Relaxed structures from a DFT study of the Σ13 (510)[001] symmetric tilt grain boundary in fcc Ir

They can include metastable forms and reference structures, such as a clean host or a free molecule. Learned potentials proposed many of the starting structures, and made any amorphous part.

One form of the boundary (Ir64), relaxed in r2SCAN:
64
Lattice="3.845 0 0 0 9.8028 0 0 0 24.9023" pbc="T T T"
Ir 1.922 7.17 0.256
Ir 0 5.316 0.65
Ir 1.922 3.442 1.026
Ir 0 1.554 1.372
Ir 1.922 9.494 1.731
Ir 0 7.559 2.116
Ir 1.922 5.66 2.61
Ir 0 3.835 2.943
Ir 1.922 1.902 3.221
Ir 0 9.784 3.616
Ir 1.922 7.954 3.805
Ir 0 6.041 4.586
Ir 0 2.209 4.979
Ir 1.922 4.069 5.001
Ir 1.922 7.798 6.132
Ir 0 9.718 6.312
Ir 1.922 1.842 6.705
Ir 0 3.83 6.988
Ir 1.922 5.605 7.431
Ir 0 7.504 7.831
Ir 1.922 9.427 8.185
Ir 0 1.5 8.562
Ir 1.922 3.367 8.916
Ir 0 5.257 9.298
Ir 1.922 7.123 9.694
Ir 0 9.036 10.06
Ir 1.922 1.111 10.471
Ir 0 2.986 10.799
Ir 1.922 4.873 11.186
Ir 0 6.758 11.599
Ir 1.922 8.626 11.923
Ir 0 0.72 12.325
Ir 1.922 2.632 12.707
Ir 0 4.487 13.101
Ir 1.922 6.36 13.477
Ir 0 8.248 13.823
Ir 1.922 0.309 14.183
Ir 0 2.244 14.567
Ir 1.922 4.143 15.061
Ir 0 5.968 15.394
Ir 1.922 7.901 15.673
Ir 0 0.019 16.067
Ir 1.922 1.849 16.256
Ir 0 3.762 17.037
Ir 0 7.594 17.43
Ir 1.922 5.734 17.453
Ir 1.922 2.005 18.583
Ir 0 0.085 18.763
Ir 1.922 7.961 19.156
Ir 0 5.972 19.439
Ir 1.922 4.197 19.883
Ir 0 2.299 20.282
Ir 1.922 0.376 20.636
Ir 0 8.303 21.013
Ir 1.922 6.436 21.367
Ir 0 4.546 21.749
Ir 1.922 2.68 22.145
Ir 0 0.767 22.511
Ir 1.922 8.692 22.923
Ir 0 6.817 23.25
Ir 1.922 4.93 23.638
Ir 0 3.045 24.05
Ir 1.922 1.177 24.374
Ir 0 9.083 24.776

One form of the boundary (Ir64), relaxed in r2SCAN:
64
Lattice="3.845 0 0 0 9.8028 0 0 0 24.9027" pbc="T T T"
Ir 1.922 9.774 0.228
Ir 0 7.887 0.615
Ir 1.922 6.013 0.943
Ir 0 4.134 1.354
Ir 1.922 2.221 1.72
Ir 0 0.355 2.117
Ir 1.922 8.268 2.498
Ir 0 6.401 2.852
Ir 1.922 4.526 3.229
Ir 0 2.602 3.583
Ir 1.922 0.704 3.983
Ir 0 8.732 4.426
Ir 1.922 6.744 4.71
Ir 0 4.817 5.103
Ir 1.922 2.897 5.283
Ir 0 7.11 6.436
Ir 1.922 8.971 6.413
Ir 0 1.14 6.831
Ir 1.922 3.051 7.61
Ir 0 4.882 7.798
Ir 1.922 6.803 8.193
Ir 0 8.736 8.472
Ir 1.922 0.758 8.805
Ir 0 2.657 9.299
Ir 1.922 4.592 9.683
Ir 0 6.455 10.042
Ir 1.922 8.343 10.389
Ir 0 0.414 10.766
Ir 1.922 2.269 11.159
Ir 0 4.181 11.541
Ir 1.922 6.078 11.943
Ir 0 7.946 12.267
Ir 1.922 0.029 12.68
Ir 0 1.916 13.067
Ir 1.922 3.79 13.395
Ir 0 5.669 13.806
Ir 1.922 7.582 14.172
Ir 0 9.447 14.568
Ir 1.922 1.535 14.95
Ir 0 3.401 15.304
Ir 1.922 5.277 15.681
Ir 0 7.2 16.035
Ir 1.922 9.099 16.435
Ir 0 1.071 16.878
Ir 1.922 3.059 17.161
Ir 0 4.986 17.554
Ir 1.922 6.906 17.734
Ir 1.922 0.832 18.865
Ir 0 2.692 18.887
Ir 0 8.663 19.283
Ir 1.922 6.751 20.061
Ir 0 4.921 20.25
Ir 1.922 3 20.645
Ir 0 1.067 20.924
Ir 1.922 9.045 21.256
Ir 0 7.146 21.75
Ir 1.922 5.211 22.135
Ir 0 3.348 22.494
Ir 1.922 1.459 22.84
Ir 0 9.389 23.217
Ir 1.922 7.534 23.61
Ir 0 5.621 23.993
Ir 1.922 3.725 24.394
Ir 0 1.857 24.718

One form of the boundary (Ir130), relaxed in r2SCAN:
130
Lattice="7.69 0 0 0 9.8028 0 0 0 25.2214" pbc="T T T"
Ir 1.91 5.639 -0.002
Ir 0 3.758 0.38
Ir 3.856 3.765 0.395
Ir 1.933 1.879 0.722
Ir 5.771 1.889 0.712
Ir 3.869 0 1.116
Ir 7.682 0 1.116
Ir 1.933 7.924 1.51
Ir 5.771 7.914 1.52
Ir 3.856 6.038 1.837
Ir 0 6.045 1.852
Ir 1.91 4.164 2.234
Ir 5.795 4.14 2.253
Ir 0.006 2.24 2.634
Ir 3.858 2.246 2.633
Ir 1.933 0.379 3.04
Ir 5.77 0.376 3.01
Ir 0.01 8.322 3.356
Ir 3.846 8.308 3.41
Ir 1.935 6.42 3.746
Ir 5.767 6.421 3.749
Ir 0.011 4.54 4.11
Ir 3.852 4.542 4.073
Ir 1.938 2.625 4.465
Ir 5.779 2.622 4.512
Ir 7.685 0.716 4.936
Ir 3.85 0.717 4.977
Ir 1.931 8.724 5.338
Ir 5.76 8.708 5.358
Ir 0.003 6.904 5.517
Ir 3.855 6.787 5.626
Ir 2.037 4.829 5.991
Ir 5.633 4.829 6.018
Ir 0.074 2.915 6.214
Ir 3.815 2.962 6.229
Ir 5.799 1.173 6.834
Ir 0 5.281 7.421
Ir 1.901 7.075 7.41
Ir 5.789 7.075 7.433
Ir 0 9.035 7.421
Ir 3.845 9.003 7.421
Ir 1.891 1.173 8.009
Ir 7.616 2.915 8.628
Ir 3.875 2.962 8.614
Ir 2.056 4.829 8.825
Ir 5.653 4.829 8.852
Ir 3.835 6.787 9.216
Ir 7.687 6.904 9.325
Ir 1.93 8.708 9.485
Ir 5.759 8.724 9.505
Ir 0.005 0.716 9.907
Ir 3.84 0.717 9.865
Ir 1.911 2.622 10.33
Ir 5.752 2.625 10.377
Ir 7.679 4.54 10.732
Ir 3.838 4.542 10.769
Ir 1.923 6.421 11.093
Ir 5.755 6.42 11.096
Ir 3.844 8.308 11.433
Ir 7.68 8.322 11.487
Ir 1.92 0.376 11.833
Ir 5.757 0.379 11.802
Ir 3.832 2.246 12.209
Ir 7.684 2.24 12.208
Ir 1.895 4.14 12.59
Ir 5.78 4.164 12.609
Ir 0 6.045 12.99
Ir 3.834 6.038 13.005
Ir 1.919 7.914 13.323
Ir 5.757 7.924 13.333
Ir 0.008 0 13.727
Ir 3.821 0 13.727
Ir 1.919 1.889 14.131
Ir 5.757 1.879 14.121
Ir 3.834 3.765 14.448
Ir 0 3.758 14.463
Ir 5.78 5.639 14.844
Ir 1.895 5.663 14.864
Ir 3.832 7.557 15.244
Ir 7.684 7.562 15.245
Ir 1.92 9.427 15.621
Ir 5.757 9.424 15.651
Ir 3.844 1.495 16.021
Ir 7.68 1.481 15.967
Ir 1.923 3.382 16.36
Ir 5.755 3.383 16.357
Ir 3.838 5.261 16.684
Ir 7.679 5.262 16.721
Ir 1.911 7.181 17.123
Ir 5.752 7.178 17.076
Ir 0.005 9.087 17.546
Ir 3.84 9.085 17.588
Ir 5.759 1.078 17.949
Ir 1.93 1.095 17.968
Ir 7.687 2.899 18.128
Ir 3.835 3.016 18.237
Ir 2.056 4.974 18.629
Ir 5.653 4.973 18.601
Ir 3.875 6.84 18.839
Ir 7.616 6.887 18.825
Ir 1.891 8.63 19.444
Ir 0 0.768 20.032
Ir 3.845 0.8 20.032
Ir 1.901 2.727 20.043
Ir 5.789 2.727 20.021
Ir 0 4.522 20.032
Ir 5.799 8.63 20.62
Ir 3.815 6.84 21.225
Ir 0.074 6.887 21.239
Ir 5.633 4.974 21.435
Ir 2.037 4.973 21.463
Ir 3.855 3.016 21.827
Ir 0.003 2.899 21.936
Ir 1.931 1.078 22.115
Ir 5.76 1.095 22.096
Ir 3.85 9.085 22.476
Ir 7.685 9.087 22.518
Ir 5.779 7.181 22.941
Ir 1.938 7.178 22.988
Ir 0.011 5.262 23.343
Ir 3.852 5.261 23.38
Ir 1.935 3.383 23.707
Ir 5.767 3.382 23.704
Ir 3.846 1.495 24.043
Ir 0.01 1.481 24.097
Ir 1.933 9.424 24.413
Ir 5.77 9.427 24.443
Ir 0.006 7.562 24.819
Ir 3.858 7.557 24.82
Ir 5.795 5.663 25.2

One form of the boundary (Ir64), relaxed in r2SCAN:
64
Lattice="3.845 0 0 0 9.8028 0 0 0 24.9548" pbc="T T T"
Ir 0.961 5.108 0.16
Ir 2.884 3.218 0.582
Ir 0.961 1.334 0.963
Ir 2.884 9.29 1.329
Ir 0.961 7.402 1.663
Ir 2.884 5.505 1.992
Ir 0.961 3.572 2.444
Ir 2.884 1.69 2.919
Ir 0.961 9.668 3.28
Ir 2.884 7.816 3.521
Ir 0.961 5.847 3.805
Ir 2.884 3.945 4.209
Ir 0.961 2.108 4.777
Ir 2.884 6.207 5.473
Ir 0.961 8.049 5.473
Ir 2.884 0.247 5.713
Ir 2.884 3.818 6.713
Ir 0.961 5.759 7.14
Ir 2.884 7.765 7.457
Ir 0.961 9.656 7.62
Ir 2.884 1.645 8.098
Ir 0.961 3.536 8.506
Ir 2.884 5.439 8.94
Ir 0.961 7.361 9.288
Ir 2.884 9.237 9.65
Ir 0.961 1.289 9.96
Ir 2.884 3.172 10.374
Ir 0.961 5.086 10.799
Ir 2.884 6.959 11.163
Ir 0.961 8.832 11.517
Ir 2.884 0.927 11.912
Ir 0.961 2.799 12.254
Ir 2.884 4.694 12.638
Ir 0.961 6.584 13.06
Ir 2.884 8.469 13.441
Ir 0.961 0.513 13.806
Ir 2.884 2.401 14.14
Ir 0.961 4.298 14.469
Ir 2.884 6.23 14.922
Ir 0.961 8.112 15.396
Ir 2.884 0.135 15.757
Ir 0.961 1.987 15.998
Ir 2.884 3.955 16.282
Ir 0.961 5.857 16.687
Ir 2.884 7.695 17.254
Ir 2.884 1.754 17.95
Ir 0.961 3.596 17.95
Ir 0.961 9.556 18.19
Ir 0.961 5.985 19.19
Ir 2.884 4.044 19.617
Ir 0.961 2.038 19.934
Ir 2.884 0.146 20.098
Ir 0.961 8.158 20.576
Ir 2.884 6.267 20.984
Ir 0.961 4.364 21.418
Ir 2.884 2.442 21.766
Ir 0.961 0.565 22.127
Ir 2.884 8.514 22.437
Ir 0.961 6.631 22.851
Ir 2.884 4.717 23.276
Ir 0.961 2.844 23.64
Ir 2.884 0.971 23.994
Ir 0.961 8.876 24.39
Ir 2.884 7.004 24.731

One form of the boundary (Ir128), relaxed in r2SCAN:
128
Lattice="7.69 0 0 0 9.8028 0 0 0 24.9217" pbc="T T T"
Ir 0 8.469 0
Ir 1.907 6.597 0.321
Ir 5.783 6.597 0.321
Ir 0 4.705 0.656
Ir 3.845 4.716 0.654
Ir 1.915 2.825 1.066
Ir 5.775 2.825 1.066
Ir 0 0.945 1.448
Ir 3.845 0.957 1.459
Ir 1.926 8.858 1.856
Ir 5.764 8.858 1.856
Ir 0 6.964 2.225
Ir 3.845 6.976 2.216
Ir 1.931 5.108 2.568
Ir 5.759 5.108 2.568
Ir 0 3.213 2.931
Ir 3.845 3.211 2.94
Ir 1.92 1.292 3.323
Ir 5.77 1.292 3.323
Ir 0 9.277 3.734
Ir 3.845 9.245 3.784
Ir 1.962 7.347 4.119
Ir 5.728 7.347 4.119
Ir 0 5.419 4.471
Ir 3.845 5.462 4.487
Ir 1.922 3.575 4.755
Ir 5.768 3.575 4.755
Ir 0 1.703 5.174
Ir 3.845 1.687 5.168
Ir 1.937 9.622 5.648
Ir 5.753 9.622 5.648
Ir 0 7.68 5.795
Ir 1.894 5.743 6.299
Ir 5.796 5.743 6.299
Ir 1.926 2.224 6.934
Ir 5.764 2.224 6.934
Ir 3.845 4.04 6.905
Ir 0 4.053 6.939
Ir 2.678 7.765 7.341
Ir 5.012 7.765 7.341
Ir 0 8.112 8.132
Ir 1.86 0.151 8.378
Ir 5.83 0.151 8.378
Ir 3.845 2.01 8.685
Ir 0 2.066 8.696
Ir 1.924 4.016 8.862
Ir 5.766 4.016 8.862
Ir 3.845 5.867 9.322
Ir 0 5.807 9.383
Ir 1.947 7.72 9.807
Ir 5.743 7.72 9.807
Ir 3.845 9.633 10.186
Ir 0 9.659 10.24
Ir 1.924 1.712 10.551
Ir 5.766 1.712 10.551
Ir 3.845 3.601 10.843
Ir 0 3.596 10.864
Ir 1.929 5.459 11.223
Ir 5.761 5.459 11.223
Ir 0 7.337 11.627
Ir 3.845 7.345 11.645
Ir 1.934 9.25 12.038
Ir 5.756 9.25 12.038
Ir 3.845 1.34 12.439
Ir 0 1.334 12.461
Ir 1.907 3.205 12.782
Ir 5.783 3.205 12.782
Ir 0 5.097 13.117
Ir 3.845 5.087 13.115
Ir 1.915 6.977 13.527
Ir 5.775 6.977 13.527
Ir 3.845 8.846 13.92
Ir 0 8.858 13.908
Ir 1.926 0.945 14.317
Ir 5.764 0.945 14.317
Ir 0 2.839 14.686
Ir 3.845 2.827 14.677
Ir 1.931 4.695 15.029
Ir 5.759 4.695 15.029
Ir 0 6.59 15.392
Ir 3.845 6.591 15.401
Ir 1.92 8.511 15.784
Ir 5.77 8.511 15.784
Ir 0 0.526 16.195
Ir 3.845 0.558 16.245
Ir 1.962 2.456 16.58
Ir 5.728 2.456 16.58
Ir 3.845 4.341 16.948
Ir 0 4.384 16.931
Ir 1.922 6.228 17.216
Ir 5.768 6.228 17.216
Ir 0 8.1 17.635
Ir 3.845 8.116 17.629
Ir 1.937 0.18 18.108
Ir 5.753 0.18 18.108
Ir 0 2.123 18.256
Ir 1.894 4.06 18.76
Ir 5.796 4.06 18.76
Ir 0 5.75 19.4
Ir 3.845 5.763 19.366
Ir 1.926 7.579 19.395
Ir 5.764 7.579 19.395
Ir 2.678 2.038 19.802
Ir 5.012 2.038 19.802
Ir 0 1.69 20.592
Ir 1.86 9.652 20.839
Ir 5.83 9.652 20.839
Ir 3.845 7.792 21.145
Ir 0 7.737 21.157
Ir 1.924 5.787 21.323
Ir 5.766 5.787 21.323
Ir 3.845 3.936 21.783
Ir 0 3.995 21.844
Ir 1.947 2.083 22.268
Ir 5.743 2.083 22.268
Ir 3.845 0.17 22.647
Ir 0 0.144 22.701
Ir 1.924 8.091 23.012
Ir 5.766 8.091 23.012
Ir 0 6.207 23.325
Ir 3.845 6.202 23.304
Ir 1.929 4.344 23.683
Ir 5.761 4.344 23.683
Ir 0 2.465 24.088
Ir 3.845 2.458 24.105
Ir 1.934 0.553 24.499
Ir 5.756 0.553 24.499
Ir 3.845 8.463 24.9

The cleaved cell (Ir64), relaxed in r2SCAN:
64
Lattice="3.845 0 0 0 9.8028 0 0 0 37.9023" pbc="T T F"
Ir 1.925 7.919 7.053
Ir 0.002 9.738 7.385
Ir 1.925 1.808 7.738
Ir 0.002 3.725 8.097
Ir 1.925 5.625 8.415
Ir 0.002 7.464 8.713
Ir 1.925 9.404 9.175
Ir 0.002 1.502 9.532
Ir 1.925 3.361 9.864
Ir 0.002 5.254 10.247
Ir 1.925 7.127 10.65
Ir 0.002 9.008 11.039
Ir 1.925 1.091 11.417
Ir 0.002 2.986 11.779
Ir 1.925 4.862 12.167
Ir 0.002 6.733 12.552
Ir 1.925 8.608 12.883
Ir 0.002 0.711 13.303
Ir 1.925 2.613 13.682
Ir 0.002 4.472 14.068
Ir 1.925 6.352 14.442
Ir 0.002 8.237 14.786
Ir 1.925 0.288 15.149
Ir 0.002 2.232 15.533
Ir 1.925 4.128 16.028
Ir 0.002 5.949 16.363
Ir 1.925 7.884 16.637
Ir 0.002 0.001 17.028
Ir 1.925 1.832 17.221
Ir 0.002 3.734 18.007
Ir 1.925 5.717 18.419
Ir 0.002 7.583 18.392
Ir 1.925 2.011 19.547
Ir 0.002 0.087 19.725
Ir 1.925 7.964 20.114
Ir 0.002 5.98 20.405
Ir 1.925 4.203 20.844
Ir 0.002 2.297 21.252
Ir 1.925 0.383 21.594
Ir 0.002 8.315 21.976
Ir 1.925 6.446 22.332
Ir 0.002 4.555 22.708
Ir 1.925 2.688 23.114
Ir 0.002 0.779 23.477
Ir 1.925 8.707 23.882
Ir 0.002 6.834 24.214
Ir 1.925 4.942 24.577
Ir 0.002 3.046 25.002
Ir 1.925 1.171 25.372
Ir 0.002 9.1 25.75
Ir 1.925 7.211 26.117
Ir 0.002 5.32 26.488
Ir 1.925 3.442 26.86
Ir 0.002 1.568 27.249
Ir 1.925 9.487 27.662
Ir 0.002 7.596 28.042
Ir 1.925 5.739 28.369
Ir 0.002 3.838 28.731
Ir 1.925 1.9 29.184
Ir 0.002 0.061 29.492
Ir 1.925 7.961 29.809
Ir 0.002 6.043 30.165
Ir 1.925 4.172 30.518
Ir 0.002 2.351 30.85
